Relaxed structures from a DFT study of a free-standing 0.48 nm diameter [0001] nanowire of MoP (P-6m2); 4 atoms per repeat

They can include metastable forms, forms that only their symmetry keeps from distorting, and reference structures, such as a clean host or a free molecule. Many lattices were held, and may come from another functional.

A wire (2 Mo and 2 P atoms), relaxed in PBEsol:
4
Lattice="3.1801 0 0 0 15.1 0 0 -7.55 13.077" pbc="T F F"
Mo 0 4.038 5.487
P 1.59 2.131 6.337
P 1.59 5.42 6.74
Mo 0 3.511 7.59

A wire (2 Mo and 2 P atoms), relaxed in r2SCAN:
4
Lattice="3.1801 0 0 0 15.1 0 0 -7.55 13.077" pbc="T F F"
Mo 0 4.048 5.478
P 1.59 2.124 6.341
P 1.59 5.426 6.736
Mo 0 3.502 7.599
